Relaxed structures: Cmcm YSi(111) on P42/mnm ZnF2(110)

2 cells of YSi(111) on 3 of ZnF2(110), with [11-2] along [1-10]; the film is strained by +2.9% and −3.4% in the plane and +0.3% along its normal. The learned potential PET-MAD placed the film on the substrate, for up to three pairs of terminations. DFT then relaxed up to 6 Å on each side of the interface, with the rest of the substrate held and the rest of the film rigid, and the same atoms of each slab alone.

The interface (72 F, 20 Si, 20 Y and 36 Zn atoms), relaxed in r2SCAN+rVV10:
148
Lattice="0 6.6227 0 -9.3961 0 0 0 0 46.08" pbc="T T F"
F -9.395 6.622 6.81
F -6.263 6.622 6.81
F -3.131 6.622 6.81
Zn -7.828 0.003 7.947
Zn -4.696 0.003 7.947
Zn -1.564 0.003 7.947
F -7.826 2.089 7.966
F -4.694 2.089 7.966
F -1.562 2.089 7.966
F -7.828 4.542 7.979
F -4.696 4.542 7.979
F -1.564 4.542 7.979
Zn -9.392 3.315 8.181
Zn -6.26 3.315 8.181
Zn -3.128 3.315 8.181
F -6.264 0.009 9.382
F -3.132 0.009 9.382
F 0 0.009 9.382
F -6.263 3.308 10.146
F -3.131 3.308 10.146
F 0.001 3.308 10.146
Zn -9.395 -0.001 11.379
Zn -6.263 -0.001 11.379
Zn -3.131 -0.001 11.379
F -7.828 1.308 11.426
F -4.696 1.308 11.426
F -1.564 1.308 11.426
F -7.828 5.313 11.423
F -4.696 5.313 11.423
F -1.564 5.313 11.423
Zn -7.829 3.31 11.46
Zn -4.697 3.31 11.46
Zn -1.565 3.31 11.46
F -6.264 3.311 12.726
F -3.132 3.311 12.726
F 0 3.311 12.726
F -6.264 0 13.425
F -3.132 0 13.425
F 0 0 13.425
Zn -7.83 0 14.731
Zn -4.698 0 14.731
Zn -1.566 0 14.731
F -7.83 2.005 14.731
F -4.698 2.005 14.731
F -1.566 2.005 14.731
Zn -6.264 3.311 14.731
Zn -3.132 3.311 14.731
Zn 0 3.311 14.731
F -7.83 4.617 14.731
F -4.698 4.617 14.731
F -1.566 4.617 14.731
F -6.264 0 16.037
F -3.132 0 16.037
F 0 0 16.037
F -6.264 3.311 16.736
F -3.132 3.311 16.736
F 0 3.311 16.736
Zn -6.264 0 18.042
Zn -3.132 0 18.042
Zn 0 0 18.042
F -7.83 1.306 18.042
F -4.698 1.306 18.042
F -1.566 1.306 18.042
Zn -7.83 3.311 18.042
Zn -4.698 3.311 18.042
Zn -1.566 3.311 18.042
F -7.83 5.317 18.042
F -4.698 5.317 18.042
F -1.566 5.317 18.042
F -6.264 3.311 19.348
F -3.132 3.311 19.348
F 0 3.311 19.348
F -6.264 0 20.048
F -3.132 0 20.048
F 0 0 20.048
Zn -3.128 3.3 21.335
F -7.813 4.601 21.276
Zn -7.824 6.618 21.268
F -7.861 2.008 21.381
F -1.547 2.018 21.436
Zn -9.383 3.346 21.375
Zn -6.297 3.29 21.359
F -4.716 4.581 21.434
F -1.582 4.589 21.352
Zn -4.666 6.601 21.403
Zn -1.597 6.621 21.373
F -4.7 2.02 21.515
F -6.303 0.04 22.598
F -9.364 6.371 22.572
F -3.112 6.555 22.693
F -6.447 3.54 23.442
F -3.105 3.5 23.445
F -9.298 3.455 23.462
F -1.553 1.235 24.167
F -7.849 1.422 24.271
Zn -4.783 3.728 24.381
F -4.752 5.707 24.403
Zn -9.328 0.092 24.459
Zn -6.286 0.287 24.575
Zn -1.498 3.199 24.569
Zn -3.002 0.037 25.042
Zn -7.853 3.35 24.999
F -4.978 1.757 25.06
F -7.723 5.599 25.088
F -0.982 5.061 25.22
F -2.51 2.614 26.146
F -0.22 0.776 26.328
F -4.946 4.088 26.313
Y -4.763 2.14 27.426
Si -7.75 3.195 27.36
Si -3.054 6.46 27.421
Y -0.185 5.45 27.467
Y -1.11 2.098 28.018
Y -5.708 5.356 28.133
Si -7.51 0.985 28.295
Si -2.86 4.378 28.484
Si -5.848 1.227 30.074
Si -1.123 4.572 30.139
Y -7.813 3.394 30.238
Y -3.107 0.107 30.295
Y -8.718 0.124 30.869
Y -4.05 3.425 30.889
Si -1.271 2.289 31.035
Si -5.99 5.594 31.047
Si -8.925 2.485 32.846
Si -4.227 5.796 32.846
Y -6.161 1.346 33.028
Y -1.463 4.658 33.028
Y -2.39 1.378 33.645
Y -7.088 4.689 33.645
Si -9.025 0.237 33.826
Si -4.327 3.548 33.826
Si -7.299 0.458 35.596
Si -2.601 3.769 35.596
Y -9.249 2.627 35.781
Y -4.551 5.939 35.781
Y -5.472 2.662 36.386
Y -0.774 5.973 36.386
Si -2.711 1.535 36.561
Si -7.409 4.846 36.561
Si -1.006 1.695 38.443
Si -5.704 5.007 38.443
Y -7.614 0.628 38.501
Y -2.916 3.939 38.501
Y -3.756 0.639 39.102
Y -8.454 3.95 39.102
Si -5.673 2.769 39.337
Si -0.975 6.08 39.337

The strained slab of Cmcm YSi(111) alone (20 Si and 20 Y atoms), relaxed in r2SCAN+rVV10:
40
Lattice="0 6.6227 0 -9.3961 0 0 0 0 25.6" pbc="T T F"
Si -2.976 0.002 6.783
Si -7.674 3.314 6.783
Y -4.891 2.162 7.013
Y -0.193 5.473 7.013
Y -1.041 2.168 7.623
Y -5.739 5.479 7.623
Si -7.634 1.086 7.674
Si -2.936 4.397 7.674
Si -5.902 1.257 9.57
Si -1.204 4.568 9.57
Y -3.147 0.118 9.725
Y -7.845 3.429 9.725
Y -8.765 0.157 10.333
Y -4.067 3.468 10.333
Si -1.32 2.318 10.525
Si -6.018 5.63 10.525
Si -8.985 2.521 12.309
Si -4.287 5.833 12.309
Y -6.221 1.383 12.492
Y -1.522 4.694 12.492
Y -2.45 1.415 13.109
Y -7.148 4.726 13.109
Si -9.085 0.273 13.289
Si -4.387 3.585 13.289
Si -7.359 0.495 15.06
Si -2.661 3.806 15.06
Y -9.309 2.664 15.245
Y -4.611 5.975 15.245
Y -5.532 2.698 15.85
Y -0.834 6.01 15.85
Si -2.771 1.571 16.024
Si -7.469 4.883 16.024
Si -1.065 1.732 17.907
Si -5.763 5.043 17.907
Y -7.674 0.665 17.964
Y -2.976 3.976 17.964
Y -3.816 0.675 18.565
Y -8.514 3.987 18.565
Si -5.733 2.806 18.8
Si -1.035 6.117 18.8
